Relaxed structures from a DFT study of Ga on Ge's site at the 30° Shockley partial in Ge (Fd-3m)

They can include metastable forms and reference structures, such as a clean host or a free molecule. Learned potentials proposed many of the starting structures, and made any amorphous part.

The defect in the perfect supercell (GaGe575, charge +1), relaxed in r2SCAN:
576
Lattice="20.8635 -19.6703 0 20.8635 19.6703 0 0 0 16.0607" pbc="T T T"
Ge 20.864 -17.213 -0.001
Ge 23.181 -16.395 0.001
Ge 16.228 -13.934 0
Ge 23.182 -13.934 0
Ge 18.545 -13.115 0.001
Ge 25.498 -13.116 0.001
Ge 11.591 -10.656 -0.001
Ge 18.546 -10.655 0
Ge 25.501 -10.656 0.001
Ge 13.909 -9.838 0.001
Ge 20.864 -9.837 0.001
Ge 27.817 -9.837 -0.001
Ge 13.91 -7.376 -0.001
Ge 20.864 -7.377 0
Ge 27.815 -7.375 0.007
Ge 9.272 -6.559 0
Ge 16.227 -6.559 0.001
Ge 23.181 -6.56 0.001
Ge 9.273 -4.098 -0.001
Ge 16.228 -4.097 -0.001
Ge 23.184 -4.099 0
Ge 4.635 -3.281 0
Ge 11.59 -3.28 0
Ge 18.546 -3.28 0.001
Ge 25.503 -3.284 0
Ge 4.636 -0.821 -0.001
Ge 11.591 -0.818 -0.001
Ge 18.547 -0.819 -0.001
Ge 25.502 -0.823 -0.001
Ge 32.453 -0.82 0.004
Ge 6.954 -0.002 0.001
Ge 13.908 0 0
Ge 20.864 -0.002 0.001
Ge 27.821 -0.006 0
Ge 6.955 2.459 0
Ge 13.909 2.462 -0.001
Ge 20.864 2.459 -0.001
Ge 27.819 2.455 -0.001
Ge 34.774 2.456 0
Ge 9.272 3.278 0.001
Ge 16.226 3.28 0
Ge 23.181 3.276 0.001
Ge 30.136 3.274 0
Ge 37.091 3.276 0
Ge 9.274 5.74 -0.001
Ge 23.181 5.737 -0.001
Ge 30.136 5.735 -0.001
Ge 11.59 6.565 0
Ge 18.543 6.559 0
Ge 25.499 6.554 0
Ge 32.454 6.553 0
Ge 25.499 9.014 -0.001
Ge 20.86 9.835 0
Ge 27.817 9.832 0
Ge 13.914 9.851 0.013
Ge 27.818 12.293 -0.001
Ge 16.214 13.099 0.012
Ge 23.179 13.111 -0.001
Ge 23.181 15.572 -0.002
Ge 18.537 16.386 -0.001
Ge 20.862 19.667 0
Ge 19.703 -16.395 2.008
Ge 19.705 -13.934 2.007
Ge 26.66 -13.933 2.007
Ge 15.068 -13.116 2.008
Ge 22.022 -13.116 2.009
Ge 15.069 -10.655 2.007
Ge 22.023 -10.656 2.008
Ge 28.981 -10.652 2.006
Ge 17.386 -9.837 2.009
Ge 24.34 -9.838 2.009
Ge 10.432 -7.377 2.006
Ge 17.387 -7.376 2.007
Ge 24.337 -7.378 2.011
Ge 31.302 -7.37 1.997
Ge 12.749 -6.559 2.008
Ge 19.704 -6.559 2.009
Ge 26.652 -6.562 2.011
Ge 33.63 -6.573 2
Ge 5.795 -4.099 2.006
Ge 12.751 -4.097 2.007
Ge 19.706 -4.098 2.007
Ge 26.663 -4.101 2.007
Ge 33.611 -4.107 1.997
Ge 8.112 -3.281 2.008
Ge 15.068 -3.279 2.008
Ge 22.024 -3.281 2.008
Ge 28.983 -3.287 2.002
Ge 35.928 -3.288 2.002
Ge 1.16 -0.821 2.006
Ge 8.114 -0.82 2.007
Ge 15.069 -0.818 2.007
Ge 22.024 -0.821 2.007
Ge 28.98 -0.825 2.007
Ge 35.931 -0.825 2.005
Ge 3.477 -0.002 2.008
Ge 10.431 -0.001 2.008
Ge 17.386 -0.001 2.008
Ge 24.342 -0.004 2.008
Ge 31.295 0 2.009
Ge 38.248 -0.005 2.006
Ge 3.478 2.458 2.007
Ge 10.432 2.46 2.007
Ge 17.386 2.46 2.006
Ge 24.341 2.457 2.007
Ge 31.295 2.46 2.009
Ge 38.25 2.456 2.007
Ge 5.795 3.277 2.008
Ge 12.748 3.279 2.008
Ge 19.704 3.278 2.008
Ge 26.659 3.274 2.008
Ge 33.613 3.274 2.008
Ge 12.75 5.741 2.005
Ge 19.703 5.739 2.006
Ge 26.659 5.735 2.007
Ge 33.614 5.736 2.007
Ge 8.114 6.557 2.007
Ge 15.069 6.552 2.012
Ge 22.021 6.556 2.008
Ge 28.976 6.553 2.008
Ge 15.067 9.01 2.006
Ge 22.021 9.016 2.006
Ge 28.977 9.014 2.007
Ge 10.434 9.838 2.003
Ge 17.383 9.836 2.009
Ge 24.339 9.833 2.008
Ge 31.294 9.832 2.008
Ge 17.394 12.298 2.006
Ge 24.341 12.293 2.006
Ge 19.709 13.111 2.012
Ge 26.658 13.111 2.007
Ge 19.704 15.572 2.004
Ge 22.02 16.389 2.007
Ge 20.864 -17.213 4.014
Ge 23.181 -16.394 4.016
Ge 16.228 -13.935 4.015
Ge 23.183 -13.934 4.015
Ge 18.545 -13.116 4.016
Ge 25.5 -13.115 4.016
Ge 11.591 -10.656 4.015
Ge 18.546 -10.655 4.015
Ge 25.502 -10.655 4.015
Ge 13.908 -9.838 4.016
Ge 20.863 -9.837 4.016
Ge 27.819 -9.837 4.015
Ge 13.909 -7.376 4.014
Ge 20.862 -7.377 4.016
Ge 27.821 -7.376 4.014
Ge 9.272 -6.559 4.015
Ge 16.226 -6.558 4.016
Ge 23.178 -6.559 4.018
Ge 30.141 -6.563 4.01
Ge 9.273 -4.098 4.014
Ge 16.228 -4.097 4.015
Ge 23.183 -4.099 4.015
Ge 30.139 -4.101 4.013
Ge 37.088 -4.1 4.011
Ge 4.635 -3.28 4.015
Ge 11.59 -3.28 4.015
Ge 18.546 -3.28 4.016
Ge 25.502 -3.282 4.016
Ge 32.458 -3.287 4.01
Ge 4.637 -0.82 4.015
Ge 11.591 -0.819 4.015
Ge 18.546 -0.82 4.014
Ge 25.501 -0.822 4.015
Ge 32.455 -0.824 4.013
Ge 39.408 -0.822 4.013
Ge 6.954 -0.002 4.016
Ge 13.908 -0.001 4.016
Ge 20.864 -0.002 4.016
Ge 27.819 -0.006 4.015
Ge 34.772 -0.006 4.014
Ge 6.955 2.459 4.015
Ge 13.909 2.461 4.015
Ge 20.864 2.459 4.014
Ge 27.819 2.456 4.015
Ge 34.773 2.455 4.014
Ge 9.272 3.278 4.016
Ge 16.228 3.275 4.017
Ge 23.181 3.276 4.015
Ge 30.135 3.276 4.017
Ge 37.09 3.274 4.015
Ge 9.274 5.739 4.014
Ge 16.228 5.734 4.016
Ge 23.181 5.736 4.014
Ge 30.136 5.737 4.015
Ge 11.591 6.559 4.015
Ge 18.544 6.556 4.016
Ge 25.499 6.554 4.015
Ge 32.453 6.553 4.016
Ge 11.592 9.02 4.012
Ge 18.544 9.017 4.013
Ge 25.5 9.014 4.014
Ge 13.911 9.835 4.015
Ge 20.863 9.834 4.016
Ge 27.817 9.833 4.015
Ge 13.905 12.298 4.016
Ge 20.869 12.294 4.016
Ge 27.819 12.293 4.013
Ge 16.226 13.109 4.014
Ge 23.185 13.111 4.017
Ge 23.182 15.572 4.014
Ge 18.543 16.387 4.014
Ge 20.862 19.667 4.015
Ge 19.704 -16.395 6.023
Ge 19.705 -13.934 6.022
Ge 26.66 -13.933 6.023
Ge 15.067 -13.117 6.023
Ge 22.022 -13.115 6.024
Ge 15.068 -10.655 6.022
Ge 22.024 -10.655 6.023
Ge 28.979 -10.652 6.023
Ge 10.431 -9.838 6.023
Ge 17.385 -9.837 6.024
Ge 24.341 -9.837 6.024
Ge 10.432 -7.377 6.022
Ge 17.385 -7.376 6.022
Ge 24.342 -7.377 6.023
Ge 31.296 -7.374 6.022
Ge 12.749 -6.559 6.023
Ge 19.701 -6.558 6.024
Ge 26.661 -6.561 6.024
Ge 33.616 -6.562 6.023
Ge 5.796 -4.099 6.022
Ge 12.751 -4.098 6.022
Ge 19.705 -4.098 6.022
Ge 26.662 -4.1 6.022
Ge 33.612 -4.1 6.022
Ge 8.113 -3.28 6.023
Ge 15.068 -3.28 6.023
Ge 22.023 -3.28 6.024
Ge 28.98 -3.285 6.024
Ge 35.931 -3.285 6.022
Ge 1.159 -0.821 6.022
Ge 8.114 -0.82 6.022
Ge 15.069 -0.818 6.022
Ge 22.023 -0.82 6.022
Ge 28.979 -0.824 6.022
Ge 35.931 -0.823 6.022
Ge 3.476 -0.002 6.023
Ge 10.431 -0.001 6.023
Ge 17.387 -0.004 6.024
Ge 24.341 -0.003 6.024
Ge 31.297 -0.006 6.023
Ge 38.248 -0.005 6.023
Ge 3.478 2.458 6.022
Ge 10.432 2.46 6.022
Ge 17.388 2.456 6.022
Ge 24.341 2.457 6.022
Ge 31.296 2.456 6.022
Ge 38.25 2.457 6.022
Ge 5.795 3.277 6.023
Ge 12.749 3.279 6.023
Ge 19.704 3.277 6.023
Ge 26.659 3.275 6.023
Ge 33.613 3.274 6.023
Ge 12.75 5.74 6.023
Ge 19.705 5.738 6.022
Ge 26.659 5.735 6.022
Ge 33.614 5.735 6.022
Ge 8.114 6.557 6.024
Ge 15.068 6.556 6.024
Ge 22.022 6.555 6.023
Ge 28.975 6.555 6.023
Ge 15.066 9.018 6.022
Ge 22.023 9.015 6.022
Ge 28.977 9.016 6.022
Ge 10.434 9.835 6.024
Ge 17.385 9.835 6.023
Ge 24.34 9.833 6.023
Ge 17.386 12.297 6.021
Ge 24.346 12.293 6.021
Ge 19.704 13.111 6.022
Ge 26.661 13.111 6.023
Ge 19.704 15.572 6.021
Ge 22.021 16.389 6.023
Ge 20.864 -17.213 8.03
Ge 23.181 -16.394 8.031
Ge 16.228 -13.934 8.03
Ge 23.183 -13.934 8.03
Ge 18.545 -13.116 8.031
Ge 25.5 -13.115 8.031
Ge 11.591 -10.655 8.03
Ge 18.546 -10.655 8.03
Ge 25.502 -10.654 8.031
Ge 13.908 -9.837 8.031
Ge 20.863 -9.837 8.031
Ge 27.819 -9.837 8.033
Ge 13.909 -7.376 8.03
Ge 20.862 -7.377 8.029
Ge 27.821 -7.375 8.032
Ge 9.273 -6.559 8.031
Ge 16.226 -6.558 8.031
Ge 23.178 -6.559 8.03
Ge 30.141 -6.562 8.037
Ge 9.273 -4.098 8.03
Ge 16.228 -4.097 8.03
Ge 23.183 -4.099 8.03
Ge 30.139 -4.1 8.032
Ge 37.089 -4.099 8.032
Ge 4.636 -3.28 8.03
Ge 11.59 -3.28 8.031
Ge 18.546 -3.28 8.032
Ge 25.502 -3.282 8.032
Ge 32.458 -3.286 8.036
Ge 4.637 -0.82 8.029
Ge 11.591 -0.819 8.03
Ge 18.547 -0.82 8.03
Ge 25.501 -0.822 8.03
Ge 32.455 -0.824 8.03
Ge 39.409 -0.822 8.03
Ge -0.001 -0.003 8.03
Ge 6.954 -0.001 8.03
Ge 13.908 0 8.031
Ge 20.864 -0.002 8.031
Ge 27.819 -0.006 8.031
Ge 34.772 -0.006 8.032
Ge 6.955 2.459 8.03
Ge 13.909 2.461 8.03
Ge 20.864 2.459 8.03
Ge 27.819 2.456 8.03
Ge 34.773 2.456 8.03
Ge 9.272 3.279 8.031
Ge 16.228 3.275 8.03
Ge 23.182 3.276 8.031
Ge 30.135 3.277 8.029
Ge 37.09 3.275 8.031
Ge 9.274 5.74 8.031
Ge 16.228 5.735 8.028
Ge 23.182 5.737 8.03
Ge 30.136 5.737 8.029
Ge 11.591 6.559 8.032
Ge 18.544 6.557 8.03
Ge 25.499 6.554 8.031
Ge 32.454 6.554 8.03
Ge 11.592 9.021 8.033
Ge 18.544 9.018 8.03
Ge 25.5 9.014 8.03
Ge 13.91 9.835 8.033
Ge 20.863 9.834 8.03
Ge 27.817 9.833 8.031
Ge 13.905 12.298 8.028
Ge 20.869 12.295 8.027
Ge 27.819 12.293 8.03
Ge 16.226 13.109 8.032
Ge 23.185 13.112 8.028
Ge 23.182 15.572 8.029
Ge 18.543 16.388 8.031
Ge 19.704 -16.395 10.038
Ge 19.705 -13.934 10.037
Ge 26.661 -13.933 10.038
Ge 15.068 -13.116 10.038
Ge 22.022 -13.116 10.039
Ge 15.069 -10.655 10.037
Ge 22.023 -10.655 10.037
Ge 28.981 -10.651 10.04
Ge 17.386 -9.837 10.039
Ge 24.34 -9.838 10.039
Ge 10.432 -7.377 10.038
Ge 17.387 -7.376 10.037
Ge 24.337 -7.377 10.035
Ge 31.302 -7.369 10.048
Ge 12.749 -6.559 10.039
Ge 19.704 -6.559 10.039
Ge 26.652 -6.561 10.037
Ge 33.63 -6.572 10.046
Ge 5.795 -4.099 10.037
Ge 12.751 -4.097 10.037
Ge 19.706 -4.098 10.038
Ge 26.663 -4.1 10.038
Ge 33.61 -4.106 10.046
Ge 8.113 -3.281 10.038
Ge 15.068 -3.279 10.039
Ge 22.024 -3.281 10.039
Ge 28.982 -3.287 10.044
Ge 35.928 -3.287 10.043
Ge 1.16 -0.82 10.037
Ge 8.114 -0.82 10.037
Ge 15.069 -0.818 10.038
Ge 22.024 -0.82 10.038
Ge 28.98 -0.824 10.037
Ge 35.931 -0.825 10.039
Ge 3.477 -0.002 10.038
Ge 10.431 -0.001 10.038
Ge 17.386 -0.001 10.039
Ge 24.342 -0.003 10.039
Ge 31.295 0.001 10.036
Ge 38.248 -0.004 10.039
Ge 3.478 2.458 10.037
Ge 10.432 2.46 10.038
Ge 17.386 2.461 10.038
Ge 24.342 2.457 10.038
Ge 31.295 2.461 10.035
Ge 38.25 2.457 10.037
Ge 5.795 3.277 10.039
Ge 12.749 3.28 10.039
Ge 19.704 3.278 10.039
Ge 26.659 3.274 10.039
Ge 33.613 3.275 10.038
Ge 12.75 5.741 10.04
Ge 19.703 5.739 10.038
Ge 26.659 5.735 10.037
Ge 33.614 5.736 10.037
Ge 8.114 6.558 10.04
Ge 15.069 6.553 10.035
Ge 22.021 6.556 10.039
Ge 28.976 6.553 10.039
Ge 15.067 9.012 10.039
Ge 22.021 9.017 10.037
Ge 28.977 9.014 10.037
Ge 10.434 9.838 10.044
Ge 17.383 9.836 10.037
Ge 24.339 9.833 10.038
Ge 31.294 9.832 10.039
Ge 17.394 12.298 10.037
Ge 24.341 12.294 10.037
Ge 19.709 13.111 10.033
Ge 26.658 13.111 10.038
Ge 19.704 15.572 10.038
Ge 22.021 16.39 10.038
Ge 20.864 -17.213 12.045
Ge 23.181 -16.394 12.046
Ge 16.229 -13.933 12.045
Ge 23.182 -13.934 12.045
Ge 18.546 -13.115 12.046
Ge 25.499 -13.116 12.046
Ge 11.592 -10.656 12.045
Ge 18.547 -10.655 12.045
Ge 25.502 -10.655 12.045
Ge 13.909 -9.838 12.046
Ge 20.864 -9.837 12.047
Ge 27.817 -9.837 12.049
Ge 13.91 -7.376 12.045
Ge 20.864 -7.377 12.045
Ge 27.815 -7.374 12.039
Ge 9.272 -6.559 12.046
Ge 16.227 -6.558 12.046
Ge 23.181 -6.56 12.047
Ge 9.273 -4.098 12.045
Ge 16.228 -4.097 12.045
Ge 23.184 -4.099 12.045
Ge 30.148 -4.107 12.046
Ge 4.635 -3.281 12.046
Ge 11.59 -3.28 12.046
Ge 18.546 -3.28 12.046
Ge 25.503 -3.284 12.047
Ge 4.636 -0.82 12.045
Ge 11.591 -0.818 12.045
Ge 18.547 -0.819 12.045
Ge 25.503 -0.823 12.045
Ge 32.453 -0.819 12.039
Ge 39.409 -0.822 12.045
Ge 6.954 -0.002 12.046
Ge 13.908 0 12.046
Ge 20.864 -0.001 12.046
Ge 27.821 -0.006 12.047
Ge 34.772 -0.005 12.047
Ge 6.955 2.459 12.045
Ge 13.909 2.462 12.046
Ge 20.864 2.459 12.045
Ge 27.819 2.455 12.045
Ge 34.774 2.457 12.044
Ge 9.272 3.279 12.046
Ge 16.226 3.28 12.047
Ge 23.182 3.276 12.046
Ge 30.136 3.274 12.046
Ge 37.091 3.276 12.046
Ge 9.274 5.74 12.047
Ge 16.225 5.741 12.046
Ge 23.181 5.737 12.045
Ge 30.136 5.736 12.045
Ge 11.59 6.565 12.047
Ge 18.543 6.559 12.046
Ge 25.499 6.554 12.046
Ge 32.454 6.553 12.046
Ge 18.541 9.02 12.046
Ge 25.499 9.015 12.045
Ge 20.86 9.835 12.046
Ge 27.817 9.832 12.046
Ge 13.914 9.851 12.036
Ge 20.862 12.296 12.045
Ge 27.818 12.293 12.045
Ge 16.214 13.1 12.033
Ge 23.18 13.111 12.046
Ge 23.181 15.572 12.045
Ge 18.538 16.387 12.046
Ge 20.862 19.667 12.045
Ge 30.131 -6.573 12.063
Ge 37.086 -4.105 12.052
Ge 32.464 -3.276 12.062
Ge 11.595 9.028 12.054
Ge 13.898 12.307 12.067
Ge 19.706 -16.391 14.053
Ge 19.707 -13.931 14.053
Ge 26.656 -13.938 14.053
Ge 15.068 -13.117 14.054
Ge 22.023 -13.114 14.054
Ge 15.069 -10.655 14.053
Ge 22.025 -10.654 14.053
Ge 28.977 -10.663 14.053
Ge 17.386 -9.837 14.054
Ge 24.341 -9.837 14.054
Ge 31.279 -9.821 14.054
Ge 10.432 -7.377 14.052
Ge 17.387 -7.376 14.053
Ge 24.343 -7.376 14.053
Ge 31.321 -7.366 14.052
Ge 12.749 -6.559 14.054
Ge 19.704 -6.559 14.054
Ge 26.66 -6.563 14.054
Ga 33.612 -6.562 14.054
Ge 5.795 -4.099 14.052
Ge 12.751 -4.097 14.053
Ge 19.706 -4.098 14.053
Ge 26.665 -4.101 14.053
Ge 33.616 -4.124 14.051
Ge 8.113 -3.28 14.053
Ge 15.068 -3.279 14.054
Ge 22.024 -3.281 14.054
Ge 28.985 -3.288 14.054
Ge 35.912 -3.274 14.053
Ge 1.158 -0.822 14.052
Ge 8.114 -0.819 14.053
Ge 15.069 -0.818 14.053
Ge 22.024 -0.821 14.053
Ge 28.981 -0.826 14.053
Ge 35.94 -0.817 14.052
Ge 3.475 -0.004 14.053
Ge 10.431 -0.001 14.054
Ge 17.386 -0.001 14.054
Ge 24.342 -0.004 14.054
Ge 31.298 -0.006 14.053
Ge 38.252 0.003 14.053
Ge 3.476 2.455 14.053
Ge 10.432 2.461 14.053
Ge 17.386 2.46 14.053
Ge 24.341 2.457 14.053
Ge 31.296 2.456 14.052
Ge 38.254 2.462 14.052
Ge 5.792 3.273 14.054
Ge 12.749 3.281 14.054
Ge 19.704 3.279 14.054
Ge 26.659 3.274 14.054
Ge 33.613 3.273 14.053
Ge 12.75 5.744 14.053
Ge 19.703 5.74 14.052
Ge 26.659 5.735 14.052
Ge 33.614 5.735 14.053
Ge 8.107 6.55 14.054
Ge 15.065 6.566 14.054
Ge 22.021 6.556 14.054
Ge 28.976 6.553 14.054
Ge 15.058 9.028 14.053
Ge 22.02 9.017 14.052
Ge 28.977 9.014 14.052
Ge 17.378 9.84 14.054
Ge 24.338 9.833 14.053
Ge 31.294 9.832 14.054
Ge 17.375 12.302 14.052
Ge 24.341 12.294 14.052
Ge 19.695 13.11 14.053
Ge 26.658 13.111 14.053
Ge 19.701 15.571 14.052
Ge 22.019 16.388 14.053
Ge 30.131 -6.574 16.045
Ge 32.464 -3.278 16.044
Ge 13.898 12.306 16.036
Ge 30.148 -4.108 16.058
Ge 37.085 -4.105 16.051
Ge 39.409 -0.822 16.059
Ge 34.772 -0.005 16.059
Ge 16.225 5.741 16.059
Ge 11.596 9.027 16.052
Ge 18.541 9.02 16.058
Ge 20.862 12.296 16.058
